Relaxed point defects in Sr2SmNbO6 (P21/c)

Each is one defect in a periodic cell, named by the atoms that it adds and removes. Nearby atoms may have rearranged, and its site needn't be the most stable one. Unless it was free, the lattice is the bulk crystal's, which may come from another functional.

O in place of one Nb atom (Nb7O49Sm8Sr16, charge +3), loosely relaxed in r2SCAN:
80
Lattice="-11.6908 0 -0.0017 -5.8056 5.9697 8.3245 5.8056 5.9697 -8.3245" pbc="T T T"
O -6.209 5.978 -6.309
Sr -3.27 5.627 -6.129
Sr 3.009 5.722 -6.144
O -0.727 6.2 -6.06
O 1.015 4.327 -4.582
O -4.662 4.124 -4.511
O 1.558 7.113 -4.537
O -4.481 7.135 -4.277
Nb -0.07 5.959 -4.208
O -7.672 4.755 -3.9
O -1.625 4.788 -3.705
O -5.709 6.556 -3.744
O -6.719 7.601 -3.732
O -1.217 7.591 -3.717
O -5.438 6.182 -2.355
Sr -5.946 3.396 -2.333
O 0.464 5.89 -2.224
Sr -8.746 6.168 -2.159
Sr 0.004 9.06 -2.075
Sr -0.087 3.333 -2.003
Sr -2.816 6.244 -2.044
O -9.175 8.697 -1.951
O -3.487 8.803 -1.954
Sr -5.913 9.282 -1.954
O -9.361 2.744 -1.945
O -3.493 2.776 -1.904
O -7.102 1.924 -0.467
O -7.68 4.645 -0.497
O -1.781 10.56 -0.472
O -1.313 1.827 -0.352
O -1.821 4.619 -0.381
O -1.352 7.782 -0.395
O -7.645 10.596 -0.419
O -7.097 7.838 -0.289
Nb -8.728 2.961 -0.034
Nb -2.964 2.964 -0.006
Sm -11.677 5.983 0.033
Nb -8.739 8.943 0.032
Nb -2.921 8.982 -0.04
Sm -5.867 0.054 0.065
Sm -5.893 5.966 0.051
O -10.374 4.118 0.333
O -10.352 10.069 0.334
O -4.548 10.125 0.298
O -9.811 1.313 0.4
O -4.514 4.168 0.38
O -9.847 7.317 0.422
O -4.044 7.296 0.357
O -4.011 1.344 0.525
O -8.27 3.14 1.92
O -2.342 3.138 1.94
O -2.483 9.123 1.905
O -8.191 9.16 1.947
Sr -11.609 2.631 2
Sr -8.894 5.667 2.044
Sr -2.934 5.71 2.006
Sr -5.74 8.715 1.98
Sr -5.799 2.744 2.062
Sr -11.695 8.851 2.094
O -6.443 6.104 2.225
O -12.194 6.265 2.249
O -4.306 7.093 3.608
O -10.613 4.297 3.659
O -4.703 4.292 3.701
O -9.966 6.991 3.883
Sm -2.92 3.014 4.138
Nb -5.85 5.944 4.137
Sm -2.985 8.867 4.141
Sm -8.748 3.048 4.187
Nb -11.644 5.96 4.157
Sm -8.679 8.869 4.172
O -13.255 4.783 4.531
O -7.437 4.802 4.549
O -12.794 7.594 4.566
O -6.869 7.535 4.776
O -5.117 5.605 5.998
O -11.205 5.797 6.116
Sr -14.39 6.21 6.255
Sr -8.754 6.184 6.263
Sm -5.748 5.954 8.163

O in place of one Nb atom (Nb7O49Sm8Sr16, charge -1, atomic moments summing to 1.8 μB), loosely relaxed in r2SCAN:
80
Lattice="-11.6908 0 -0.0017 -5.8056 5.9697 8.3245 5.8056 5.9697 -8.3245" pbc="T T T"
O -6.252 6.012 -6.328
Sr -3.302 5.628 -6.105
Sr 2.992 5.732 -6.103
O -0.725 6.164 -6.081
O -4.613 4.101 -4.586
O 0.939 4.284 -4.629
O 1.529 7.124 -4.588
O -4.492 7.27 -4.442
Sm 2.827 2.989 -4.158
Nb -0.076 5.942 -4.193
O -5.766 6.719 -4.068
O -7.781 4.821 -3.852
O -6.712 7.782 -3.905
O -1.644 4.819 -3.669
O -1.201 7.603 -3.75
Sr -5.914 3.563 -2.49
O 0.541 5.855 -2.254
Sr -8.654 6.192 -2.11
Sr -2.932 6.221 -2.054
Sr -0.017 9.107 -2.103
Sr -0.104 3.342 -1.996
O -5.342 5.893 -1.999
O -9.198 8.696 -1.962
Sr -5.911 9.235 -1.975
O -9.383 2.74 -1.929
O -3.489 2.811 -1.89
O -3.505 8.755 -1.938
O -7.114 1.929 -0.465
O -7.656 10.597 -0.482
O -1.811 10.591 -0.475
O -1.296 1.853 -0.352
O -7.746 4.677 -0.356
O -1.85 4.656 -0.373
O -1.34 7.815 -0.416
O -7.106 7.825 -0.307
Sm -5.885 0.041 0.045
Nb -8.748 2.958 -0.036
Nb -2.965 2.97 0.014
Sm 0.002 6.008 -0.014
Nb -8.737 8.958 0.019
Nb -2.928 8.973 -0.012
Sm -5.867 5.93 0.115
O -10.418 4.113 0.324
O -10.356 10.08 0.35
O -4.581 10.099 0.288
O -9.82 1.304 0.424
O -9.853 7.327 0.429
O -4.001 1.308 0.477
O -4.499 4.136 0.529
O -4.021 7.314 0.471
O -8.285 3.138 1.942
O -8.155 9.173 1.922
O -2.45 9.177 1.909
Sr -11.61 2.688 1.996
O -2.33 3.116 1.95
Sr -8.926 5.66 2.025
Sr -5.738 8.687 1.984
Sr -5.827 2.686 2.089
Sr -2.896 5.694 2.058
Sr -11.672 8.837 2.111
O -12.152 6.227 2.212
O -6.525 6.183 2.325
O -4.762 4.25 3.694
O -10.594 4.328 3.665
O -4.249 7.038 3.679
O -9.964 7.005 3.879
Sm -2.956 3.018 4.128
Sm -8.739 3.07 4.203
Nb -11.652 5.978 4.15
Nb -5.826 5.969 4.184
Sm -8.677 8.889 4.158
O -13.297 4.829 4.476
O -12.773 7.63 4.516
O -7.418 4.789 4.663
O -6.828 7.528 4.844
O -5.082 5.603 6.054
O -11.203 5.758 6.101
Sr -14.396 6.247 6.21
Sr -8.759 6.228 6.274
Sm -5.76 5.972 8.145

O in place of one Nb atom (Nb7O49Sm8Sr16, charge -3), loosely relaxed in r2SCAN:
80
Lattice="-11.6908 0 -0.0017 -5.8056 5.9697 8.3245 5.8056 5.9697 -8.3245" pbc="T T T"
O -5.901 6.42 -6.401
O -0.793 6.14 -6.087
Sr -3.531 5.63 -6.044
Sr 3.554 6.064 -5.652
O -4.704 3.925 -4.636
O 1.445 7.136 -4.646
O 0.931 4.263 -4.532
Sm 2.852 3.044 -4.187
Nb -0.086 5.957 -4.241
Sm -2.884 8.961 -4.139
O -3.988 6.899 -3.983
O -7.371 7.858 -4.006
O -7.69 4.756 -3.652
O -1.648 4.781 -3.682
O -1.146 7.586 -3.636
O -5.294 6.732 -3.348
Sr -5.874 3.55 -2.441
Sr -5.968 9.079 -2.265
O 0.506 5.822 -2.231
Sr -0.113 3.338 -2.078
O -5.114 5.959 -2.109
Sr -8.662 6.272 -2.13
O -9.375 2.778 -1.954
O -3.472 2.77 -1.992
Sr -2.681 6.247 -1.938
O -9.505 8.654 -1.888
O -3.389 8.814 -1.887
Sr -0.205 9.148 -1.94
O -7.685 10.52 -0.651
O -1.344 1.827 -0.468
O -7.008 1.965 -0.496
O -7.2 7.774 -0.523
O -1.768 10.591 -0.491
O -7.722 4.676 -0.352
O -1.76 4.579 -0.326
O -1.347 7.75 -0.219
Nb -8.734 2.903 -0.057
Nb -2.986 2.921 -0.064
Sm -11.585 5.942 -0.012
Nb -8.778 8.976 -0.026
Sm -5.932 11.886 0.036
Sm -5.909 6 0.125
Nb -2.967 9.051 0.06
O -9.551 1.123 0.164
O -4.553 4.175 0.189
O -4.051 1.28 0.345
O -4.638 10.044 0.304
O -10.401 3.991 0.403
O -10.422 10.034 0.36
O -9.817 7.276 0.536
O -4.038 7.364 0.541
O -8.139 9.241 1.844
Sr -5.76 2.641 1.865
O -8.254 3.045 1.929
O -2.621 3.112 1.898
O -2.364 9.356 1.937
Sr -2.905 5.671 2.001
Sr -8.895 5.562 2.063
Sr -11.661 8.651 2.059
Sr -5.751 8.72 2.069
Sr -11.891 2.837 2.198
O -12.101 6.017 2.222
O -6.598 6.355 2.242
O -4.9 4.401 3.266
O -4.227 7.072 3.661
O -10.628 4.171 3.842
O -9.951 6.899 3.871
Nb -5.804 5.956 4.128
Sm -8.687 8.875 4.095
Nb -11.665 5.952 4.186
Sm -3.189 3.144 4.26
O -13.374 4.881 4.424
O -12.736 7.614 4.483
O -7.43 4.799 4.595
O -6.823 7.537 4.775
O -5.022 5.491 5.897
O -11.233 5.696 6.109
Sr -8.763 6.195 6.246
Sr -14.41 6.312 6.179
Sm -5.732 6.039 8.155

O in place of one Nb atom (Nb7O49Sm8Sr16, charge -5), loosely relaxed in r2SCAN:
80
Lattice="-11.6908 0 -0.0017 -5.8056 5.9697 8.3245 5.8056 5.9697 -8.3245" pbc="T T T"
Sr -3.034 5.575 -6.39
O -6.4 5.922 -6.449
Sr 2.933 5.721 -6.178
O -0.575 6.102 -6.074
O -3.674 7.146 -4.913
O 0.932 4.27 -4.612
O 1.648 7.072 -4.571
O -4.455 4.159 -4.307
Sm -2.921 8.949 -4.157
O -7.67 4.625 -4.14
Nb -0.036 5.977 -4.084
O -0.907 7.749 -3.824
O -5.656 7.633 -3.739
O -1.588 4.854 -3.611
O -7.123 7.868 -3.6
Sr -3.828 6.016 -2.835
Sr -8.294 6.075 -2.352
Sr -5.82 3.179 -2.317
O 0.67 5.804 -2.219
O -3.499 8.629 -1.977
Sr -0.087 9.188 -2.036
Sr -5.91 9.303 -2.021
O -3.398 2.79 -1.884
O -9.338 2.858 -1.91
Sr -0.104 3.37 -1.906
O -5.888 5.463 -1.884
O -9.342 8.69 -1.9
O -1.817 10.518 -0.572
O -1.32 1.813 -0.397
O -7.124 1.96 -0.383
O -7.703 10.633 -0.416
O -1.805 4.626 -0.295
O -1.265 7.841 -0.346
O -7.075 7.879 -0.331
O -8.01 4.821 -0.219
Nb -2.918 8.855 -0.086
Sm -5.861 0.026 0.036
Nb -2.888 2.994 0.041
Sm -11.663 6.031 -0.018
Nb -8.785 8.851 -0.001
Nb -8.81 3.054 0.058
Sm -5.93 5.864 0.17
O -4.563 10.104 0.166
O -9.807 1.289 0.324
O -4.012 1.306 0.43
O -4.087 7.266 0.411
O -10.367 10.042 0.39
O -10.541 3.997 0.469
O -4.493 4.104 0.521
O -9.793 7.256 0.482
O -8.142 3.276 1.925
Sr -5.678 8.713 1.903
O -8.119 9.123 1.921
O -2.626 9.109 1.858
O -2.339 3.056 1.988
Sr -2.904 5.685 2.01
Sr -5.77 2.593 2.077
Sr -8.966 5.66 2.115
O -12.157 6.212 2.208
Sr -11.564 2.287 2.3
O -6.664 6.333 2.387
Sr -11.874 9.536 2.419
O -4.798 4.326 3.504
O -4.278 7.052 3.53
O -10.566 4.379 3.737
O -9.964 7.046 3.973
Nb -11.684 6.001 4.094
Sm -8.553 8.854 4.118
Sm -3.034 3.062 4.189
Nb -5.824 5.973 4.173
Sm -3.07 8.915 4.176
O -13.334 4.895 4.488
O -12.833 7.62 4.512
O -7.376 4.836 4.695
O -6.749 7.558 4.956
O -4.952 5.57 5.959
O -11.26 5.881 6.111
Sr -8.772 6.235 6.286
Sr -14.35 6.317 6.292
Sm -5.774 5.973 8.14

O in place of one Nb atom (Nb7O49Sm8Sr16, charge -2, atomic moments summing to 0.9 μB), loosely relaxed in r2SCAN:
80
Lattice="-11.6908 0 -0.0017 -5.8056 5.9697 8.3245 5.8056 5.9697 -8.3245" pbc="T T T"
Sm -0.09 5.948 -8.262
O -5.973 6.346 -6.373
Sr -3.497 5.621 -6.063
O -0.789 6.166 -6.07
Sr 3.442 5.998 -5.773
O -4.696 3.949 -4.596
O 1.47 7.134 -4.6
O 0.905 4.256 -4.548
Sm 2.837 3.026 -4.182
Nb -0.09 5.952 -4.225
O -4.194 6.992 -4.046
O -7.22 7.793 -3.894
O -7.726 4.774 -3.7
O -1.67 4.803 -3.667
O -5.421 6.42 -3.605
O -1.187 7.579 -3.641
Sr -5.916 3.523 -2.438
O 0.5 5.833 -2.23
O -5.258 6.076 -2.219
Sr -0.103 3.343 -2.068
Sr -8.683 6.259 -2.123
Sr -5.919 9.157 -2.15
O -9.37 2.768 -1.955
Sr -2.737 6.269 -1.959
Sr -0.149 9.137 -1.982
O -3.498 2.76 -1.949
O -9.422 8.703 -1.918
O -3.415 8.823 -1.912
O -7.658 10.544 -0.571
O -1.326 1.843 -0.463
O -7.021 1.959 -0.478
O -7.18 7.79 -0.473
O -1.77 10.586 -0.51
O -7.703 4.67 -0.393
O -1.787 4.601 -0.341
O -1.348 7.771 -0.269
Nb -8.732 2.92 -0.059
Nb -2.966 2.922 -0.044
Sm -11.61 5.958 -0.007
Nb -8.766 8.976 -0.014
Nb -2.948 9.044 0.035
Sm -5.899 5.99 0.094
O -9.605 1.17 0.216
O -4.524 4.179 0.274
O -4.637 10.034 0.276
O -4.017 1.291 0.433
O -10.392 4.033 0.38
O -10.405 10.048 0.358
O -9.825 7.291 0.5
O -4.022 7.333 0.465
Sr -5.788 2.674 1.919
O -8.276 3.079 1.928
O -2.501 3.093 1.93
O -8.152 9.205 1.877
O -2.398 9.339 1.924
Sr -2.906 5.666 1.992
Sr -5.753 8.694 2.034
Sr -11.775 2.777 2.14
Sr -8.874 5.604 2.053
Sr -11.663 8.697 2.076
O -12.124 6.076 2.229
O -6.519 6.255 2.217
O -4.831 4.323 3.421
O -4.234 7.063 3.624
O -10.631 4.198 3.828
O -9.947 6.91 3.876
Sm -8.689 8.884 4.125
Sm -8.694 3.016 4.189
Sm -3.1 3.111 4.209
Nb -11.66 5.956 4.181
Nb -5.786 5.966 4.152
O -13.347 4.855 4.464
O -12.753 7.615 4.499
O -7.429 4.799 4.569
O -6.822 7.53 4.758
O -5.039 5.549 5.927
O -11.229 5.734 6.122
Sr -8.757 6.193 6.232
Sr -14.39 6.288 6.221
Sm -5.743 6.024 8.171

O in place of one Nb atom (Nb7O49Sm8Sr16, charge -4, atomic moments summing to 0.9 μB), loosely relaxed in r2SCAN:
80
Lattice="-11.6908 0 -0.0017 -5.8056 5.9697 8.3245 5.8056 5.9697 -8.3245" pbc="T T T"
O -6.337 5.931 -6.452
Sr -3.103 5.602 -6.3
Sr 2.999 5.756 -6.117
O -0.616 6.11 -6.073
O -3.877 7.121 -4.752
O 1.003 4.308 -4.646
O 1.624 7.115 -4.574
O -4.41 4.193 -4.265
Nb -0.021 5.971 -4.108
Sm -2.946 8.968 -4.134
O -7.603 4.574 -4.005
O -5.797 7.858 -3.871
O -7.163 7.593 -3.807
O -0.996 7.685 -3.803
O -1.529 4.786 -3.628
Sr -3.555 5.987 -2.625
Sr -5.902 3.383 -2.353
Sr -8.374 6.099 -2.259
O 0.678 5.824 -2.232
Sr -0.05 9.147 -2.058
O -3.567 8.618 -1.967
O -9.346 2.806 -1.928
O -3.45 2.775 -1.875
Sr -0.087 3.372 -1.924
O -5.777 5.713 -1.901
O -9.238 8.702 -1.932
Sr -5.97 9.288 -1.937
O -1.818 10.518 -0.588
O -7.11 1.95 -0.419
O -1.295 1.858 -0.358
O -1.862 4.665 -0.382
O -1.309 7.821 -0.403
O -7.695 10.633 -0.386
O -7.89 4.737 -0.255
O -7.083 7.888 -0.265
Nb -2.926 8.884 -0.077
Sm -5.851 0.037 0.043
Nb -8.788 3.005 0.013
Nb -2.916 2.998 0.022
Sm -0.006 6.039 -0.024
Nb -8.793 8.872 0.017
Sm -5.907 5.908 0.185
O -4.576 10.1 0.188
O -9.804 1.277 0.335
O -10.506 4.027 0.388
O -9.793 7.236 0.409
O -10.391 10.024 0.375
O -3.986 1.303 0.475
O -4.513 4.106 0.506
O -4.066 7.292 0.465
O -8.218 3.193 1.929
Sr -5.716 8.74 1.933
O -8.175 9.142 1.94
O -2.561 9.148 1.859
O -2.313 3.139 1.966
Sr -2.898 5.707 1.993
Sr -11.562 2.402 2.089
Sr -5.819 2.61 2.059
Sr -8.971 5.637 2.062
O -12.153 6.19 2.212
O -6.679 6.349 2.415
Sr -11.831 9.533 2.441
O -4.828 4.299 3.497
O -4.272 7.024 3.563
O -10.56 4.348 3.68
O -9.948 6.999 3.951
Sm -3.052 3.107 4.143
Nb -11.661 5.984 4.113
Sm -8.57 8.816 4.139
Nb -5.838 5.967 4.188
Sm -3.048 8.896 4.155
O -13.276 4.811 4.533
O -12.813 7.58 4.538
O -7.381 4.803 4.709
O -6.758 7.527 5.004
O -4.942 5.519 5.953
O -11.229 5.801 6.115
Sr -8.78 6.221 6.287
Sr -14.349 6.277 6.278
Sm -5.784 5.965 8.112

Sr in place of one O atom (Nb8O47Sm8Sr17, charge +2), loosely relaxed in r2SCAN:
80
Lattice="-11.6908 0 -0.0017 -5.8056 5.9697 8.3245 5.8056 5.9697 -8.3245" pbc="T T T"
Sr -3.074 5.645 -6.199
Sr 2.444 5.778 -6.208
O -0.565 6.196 -6.072
O -4.794 4.253 -4.658
O 0.992 4.353 -4.551
O -4.24 7.142 -4.533
O 1.519 7.185 -4.489
Sm -2.896 3.008 -4.068
Sm 2.832 3.017 -4.094
Nb -0.095 6.018 -4.124
O -7.501 4.921 -3.989
Nb -5.822 6.194 -3.977
O -1.697 4.882 -3.755
O -6.941 7.701 -3.66
O -1.155 7.626 -3.616
Sr -5.879 3.183 -2.206
O -5.229 5.578 -2.199
O 0.51 5.783 -2.23
Sr -0.117 3.313 -2.086
Sr -8.786 6.252 -2.1
Sr -2.863 6.289 -2.033
Sr -0.092 9.216 -1.987
Sr -5.859 9.313 -2.03
O -9.422 2.74 -1.921
O -3.465 2.733 -1.894
O -9.34 8.799 -1.939
O -3.408 8.904 -1.943
O -7.184 1.882 -0.519
O -7.707 4.648 -0.492
O -1.853 4.654 -0.467
O -7.11 7.89 -0.417
O -7.747 10.657 -0.384
O -1.283 1.891 -0.343
O -1.338 7.846 -0.26
Sm 0.126 0.181 -0.239
O -1.777 10.67 -0.205
Nb -8.72 8.977 -0.077
Sm -5.928 0.088 0.008
Nb -8.769 2.999 -0.031
Nb -2.943 3.019 0.025
Sm -5.872 5.944 -0.024
Sm -0.025 5.939 -0.047
Nb -2.991 8.979 -0.01
O -10.386 4.115 0.342
O -9.757 7.18 0.262
O -4.054 7.32 0.316
O -4.629 10.144 0.279
O -4.497 4.191 0.433
O -10.463 10.059 0.442
O -9.805 1.333 0.5
O -4.095 1.417 0.476
O -8.188 3.209 1.898
O -2.352 3.225 1.936
O -8.358 8.987 1.936
Sr -11.617 2.818 2.038
Sr -8.759 5.635 2.05
Sr -2.935 5.8 2.048
O -2.757 9.152 1.97
Sr -5.755 2.798 2.073
Sr -10.88 8.134 2.109
Sr -5.766 8.707 2.05
Sr -12.42 10.302 2.063
O -12.058 6.003 2.228
O -6.383 6.175 2.205
O -4.686 4.384 3.64
O -4.22 7.143 3.728
O -10.598 4.239 3.832
O -9.919 6.968 3.913
Sm -8.699 3.015 4.134
Sm -2.933 3.035 4.138
Nb -5.809 5.991 4.111
Nb -11.657 5.897 4.206
O -12.759 7.602 4.436
O -13.253 4.805 4.607
O -7.386 4.829 4.565
O -6.87 7.622 4.64
O -5.163 5.72 6.034
O -11.167 5.847 6.133
Sr -14.451 6.263 6.172
Sr -8.708 6.183 6.253

Sr in place of one O atom (Nb8O47Sm8Sr17, charge +4), loosely relaxed in r2SCAN:
80
Lattice="-11.6908 0 -0.0017 -5.8056 5.9697 8.3245 5.8056 5.9697 -8.3245" pbc="T T T"
Sr -6.645 5.051 -6.55
Sr -3.016 5.709 -6.257
Sr 2.237 5.804 -6.099
O -0.47 6.121 -6.042
O -4.547 7.175 -4.807
O -4.928 4.439 -4.722
O 1.026 4.337 -4.487
O 1.424 7.225 -4.36
Sm 2.894 3.007 -4.169
O -7.517 5.116 -4.218
Nb -0.16 5.986 -4.056
Nb -5.786 6.067 -3.827
O -1.717 4.821 -3.686
O -1.297 7.523 -3.596
O -6.971 7.608 -3.555
O 0.469 5.768 -2.181
Sr -0.124 3.306 -2.092
O -5.148 5.715 -2.127
Sr -8.809 6.253 -2.117
Sr -5.776 3.055 -1.963
Sr -0.143 9.122 -2.046
Sr -5.92 9.248 -1.993
O -9.396 2.684 -1.94
O -3.341 2.717 -1.891
O -9.391 8.74 -1.858
O -3.429 8.871 -1.921
Sr -2.754 6.205 -1.847
O -7.602 4.567 -0.63
O -7.174 1.81 -0.391
O -7.77 10.633 -0.395
O -1.656 10.624 -0.443
O -1.741 4.537 -0.287
O -7.199 7.85 -0.342
O -1.352 7.77 -0.301
O -1.252 1.721 -0.24
Nb -8.746 3.007 -0.039
Sm -11.659 5.965 0.013
Nb -8.796 8.963 0.017
Nb -2.925 8.99 -0.007
Sm -5.926 11.909 0.018
Nb -2.901 2.913 0.061
Sm -5.891 5.958 0.064
O -4.467 4.151 0.334
O -4.135 1.367 0.408
O -10.276 4.206 0.359
O -4.032 7.368 0.39
O -4.506 10.14 0.441
O -9.901 1.391 0.51
O -9.887 7.331 0.502
O -10.507 10.234 0.494
O -8.195 3.2 1.892
O -2.264 9.271 1.931
Sr -5.772 2.753 2.011
Sr -11.621 2.949 1.98
O -2.398 2.954 2
Sr -2.944 5.714 2.019
O -8.3 9.166 1.969
Sr -8.854 5.695 2.121
Sr -5.812 8.725 2.087
O -6.474 6.213 2.193
Sr -11.429 8.333 2.181
O -12.155 5.974 2.256
O -4.655 4.404 3.411
O -4.252 7.22 3.592
O -10.518 4.324 3.785
O -10.045 7.091 3.831
Nb -5.776 5.946 4.023
Sm -8.75 2.967 4.123
Sm -2.979 3.05 4.218
Nb -11.644 5.897 4.2
Sm -8.713 8.919 4.199
O -7.327 4.744 4.534
O -12.738 7.619 4.523
O -13.221 4.76 4.58
O -6.894 7.538 4.688
O -4.877 5.552 5.784
O -11.178 5.809 6.14
Sr -14.262 6.29 6.145
Sr -8.694 6.129 6.236
Sm -5.478 6.155 7.694

Sr in place of one O atom (Nb8O47Sm8Sr17, charge +3, atomic moments summing to 0.4 μB), loosely relaxed in r2SCAN:
80
Lattice="-11.6908 0 -0.0017 -5.8056 5.9697 8.3245 5.8056 5.9697 -8.3245" pbc="T T T"
Sr -3.023 5.67 -6.227
Sr 2.35 5.761 -6.2
O -0.488 6.15 -6.069
O -4.835 4.372 -4.703
O -4.308 7.151 -4.611
O 1.011 4.342 -4.513
O 1.517 7.185 -4.453
Sm -2.873 2.996 -4.071
Sm 2.86 3 -4.111
O -7.484 4.962 -4.095
Nb -0.096 6.013 -4.093
Nb -5.784 6.096 -3.944
O -1.702 4.884 -3.748
O -6.931 7.635 -3.66
O -1.17 7.61 -3.625
O -5.228 5.672 -2.181
O 0.505 5.786 -2.209
Sr -5.871 3.144 -2.077
Sr -0.1 3.322 -2.086
Sr -8.79 6.256 -2.103
Sr -2.814 6.272 -1.977
Sr -0.101 9.203 -1.999
Sr -5.874 9.284 -2.04
O -9.409 2.726 -1.918
O -3.461 2.774 -1.904
O -9.347 8.79 -1.927
O -3.433 8.85 -1.948
O -7.202 1.842 -0.471
O -7.675 4.614 -0.545
O -1.295 1.873 -0.367
O -1.833 4.643 -0.413
O -7.128 7.892 -0.398
O -7.767 10.66 -0.371
O -1.342 7.839 -0.275
O -1.78 10.668 -0.278
Nb -8.739 8.974 -0.063
Sm -5.927 0.051 -0.005
Nb -8.773 3.002 -0.024
Nb -2.933 3.003 0.029
Sm -5.895 5.956 0.034
Sm -0.012 5.951 -0.02
Nb -2.999 8.964 -0.023
O -9.776 7.205 0.313
O -4.053 7.315 0.34
O -4.619 10.12 0.306
O -4.105 1.408 0.436
O -10.367 4.132 0.367
O -4.51 4.183 0.399
O -10.489 10.09 0.431
O -9.851 1.356 0.526
O -8.177 3.207 1.898
O -2.365 3.162 1.942
Sr -12.451 10.452 1.931
Sr -2.933 5.773 2.048
O -8.387 9.037 1.951
O -2.669 9.161 1.959
Sr -11.608 2.804 2.05
Sr -5.749 2.776 2.063
Sr -8.804 5.635 2.087
Sr -10.947 8.192 2.141
Sr -5.784 8.72 2.078
O -12.073 6.033 2.245
O -6.426 6.195 2.214
O -4.674 4.39 3.6
O -4.225 7.157 3.701
O -10.572 4.265 3.81
O -9.936 7.005 3.91
Sm -8.707 3 4.132
Nb -5.801 5.977 4.09
Sm -2.925 3.022 4.152
Nb -11.653 5.901 4.214
O -12.733 7.61 4.501
O -13.242 4.795 4.591
O -7.372 4.813 4.571
O -6.875 7.622 4.642
O -5.107 5.706 5.986
O -11.155 5.82 6.135
Sr -8.708 6.196 6.247
Sr -14.411 6.264 6.16
Sm -5.649 6.164 7.99

Sm in place of one O atom (Nb8O47Sm9Sr16, charge +1), loosely relaxed in r2SCAN:
80
Lattice="-11.6908 0 -0.0017 -5.8056 5.9697 8.3245 5.8056 5.9697 -8.3245" pbc="T T T"
Sr -3 5.683 -6.2
Sr 2.475 5.83 -6.224
Sm -6.464 4.548 -6.143
O -0.515 6.197 -6.084
O -4.743 4.354 -4.669
O 1.037 4.339 -4.586
O -4.203 7.182 -4.598
O 1.529 7.173 -4.474
Sm -8.792 3.037 -4.106
Nb -0.082 5.993 -4.13
Nb -5.809 6.285 -3.989
O -7.483 4.936 -3.935
O -1.672 4.836 -3.785
O -1.137 7.588 -3.598
O -6.983 7.781 -3.644
Sr -5.918 3.262 -2.178
Sr -0.104 3.27 -2.214
O -5.251 5.649 -2.175
O 0.557 5.718 -2.248
Sr -8.747 6.294 -2.097
O -3.518 2.739 -1.953
Sr -2.87 6.277 -2.041
Sr -5.823 9.244 -1.99
Sr -0.142 9.24 -1.951
O -9.378 2.74 -1.91
O -9.415 8.816 -1.896
O -3.331 8.873 -1.913
O -7.128 1.894 -0.47
O -1.308 1.922 -0.473
O -1.874 4.64 -0.489
O -7.703 4.662 -0.496
O -7.196 7.861 -0.421
O -7.78 10.655 -0.382
Sm 0.129 0.286 -0.253
O -1.285 7.773 -0.214
O -1.702 10.676 -0.219
Sm -0.002 5.832 -0.095
Sm -5.928 0.036 -0.015
Nb -8.74 2.998 -0.013
Nb -2.969 3.008 -0.031
Sm -5.873 5.988 -0.02
Nb -8.802 8.979 0.005
Nb -2.883 9.004 0.036
O -4.086 1.377 0.392
O -10.36 4.087 0.384
O -4.528 4.179 0.362
O -9.842 7.22 0.36
O -4.04 7.354 0.369
O -4.527 10.165 0.364
O -9.748 1.324 0.498
O -10.505 10.082 0.547
O -8.145 3.233 1.911
O -2.449 3.153 1.912
O -8.234 9.083 1.925
Sr -5.737 2.772 2.017
Sr -8.773 5.684 2.043
Sr -3.002 5.735 2.038
Sr -11.452 7.993 2.037
O -2.486 9.145 2.019
Sr -11.68 2.895 2.091
Sr -5.748 8.711 2.063
O -12.159 5.741 2.216
O -6.384 6.19 2.201
O -4.708 4.383 3.577
O -10.022 6.992 3.764
O -4.222 7.16 3.755
O -10.575 4.202 3.892
Sm -8.67 3.018 4.143
Nb -5.81 5.99 4.112
Sm -2.983 3.049 4.188
Nb -11.671 5.839 4.224
Sm -8.795 8.931 4.151
O -12.745 7.564 4.461
O -13.294 4.8 4.632
O -7.385 4.836 4.595
O -6.928 7.606 4.595
O -5.154 5.695 6.013
O -11.128 5.78 6.135
Sr -14.457 6.27 6.184
Sr -8.691 6.2 6.266

Sm in place of one O atom (Nb8O47Sm9Sr16, charge +3), loosely relaxed in r2SCAN:
80
Lattice="-11.6908 0 -0.0017 -5.8056 5.9697 8.3245 5.8056 5.9697 -8.3245" pbc="T T T"
Sr -3.049 5.647 -6.215
Sr 2.449 5.805 -6.194
O -0.554 6.202 -6.062
O -4.856 4.265 -4.753
O 1.013 4.354 -4.552
O -4.234 7.136 -4.517
O 1.517 7.185 -4.457
Sm -2.927 2.994 -4.073
Sm 2.83 2.997 -4.092
O -7.485 4.923 -4.132
Nb -0.1 6.02 -4.123
Nb -5.828 6.201 -3.993
O -1.709 4.868 -3.782
O -6.959 7.691 -3.671
O -1.158 7.609 -3.579
O -5.249 5.591 -2.235
O 0.5 5.747 -2.23
Sr -5.894 3.158 -2.147
Sr -0.122 3.311 -2.135
Sr -8.815 6.258 -2.116
Sr -5.812 9.289 -2.052
Sr -2.857 6.285 -2.044
O -9.421 2.711 -1.911
O -3.486 2.727 -1.908
O -9.38 8.839 -1.921
O -3.307 8.988 -1.912
Sr -0.131 9.234 -1.947
O -7.693 4.637 -0.551
O -7.18 1.863 -0.474
O -1.871 4.661 -0.466
O -1.291 1.918 -0.382
O -7.12 7.911 -0.438
Sm 0.153 0.261 -0.289
O -7.788 10.672 -0.311
O -1.319 7.842 -0.208
Sm -0.032 5.912 -0.062
Nb -8.72 8.96 -0.073
O -1.725 10.723 -0.102
Sm -5.919 0.064 0.02
Nb -8.767 3.003 -0.025
Nb -2.951 3.016 0.012
Sm -5.891 5.949 -0.028
Nb -2.981 8.972 0.024
O -9.762 7.172 0.232
O -4.057 7.351 0.314
O -10.363 4.126 0.359
O -4.514 4.199 0.382
O -4.579 10.14 0.373
O -9.808 1.362 0.548
O -4.101 1.414 0.456
O -10.544 10.087 0.501
O -8.161 3.243 1.896
O -2.388 3.194 1.933
O -8.41 8.951 1.934
Sr -5.744 2.801 2.039
Sr -2.94 5.788 2.03
O -2.563 9.153 2
Sm -12.354 10.346 2.032
Sr -11.633 2.867 2.056
Sr -8.758 5.646 2.062
Sr -10.92 8.051 2.084
Sr -5.824 8.715 2.093
O -12.054 5.912 2.244
O -6.391 6.181 2.175
O -4.679 4.412 3.587
O -4.233 7.172 3.678
O -10.592 4.201 3.893
O -9.941 6.951 3.927
Sm -8.67 3.014 4.117
Nb -5.806 5.993 4.087
Sm -2.964 3.055 4.155
Nb -11.661 5.874 4.228
O -7.38 4.845 4.547
O -12.762 7.563 4.478
O -13.248 4.774 4.639
O -6.882 7.644 4.575
O -5.152 5.732 5.997
O -11.162 5.797 6.159
Sr -14.426 6.246 6.19
Sr -8.711 6.165 6.264
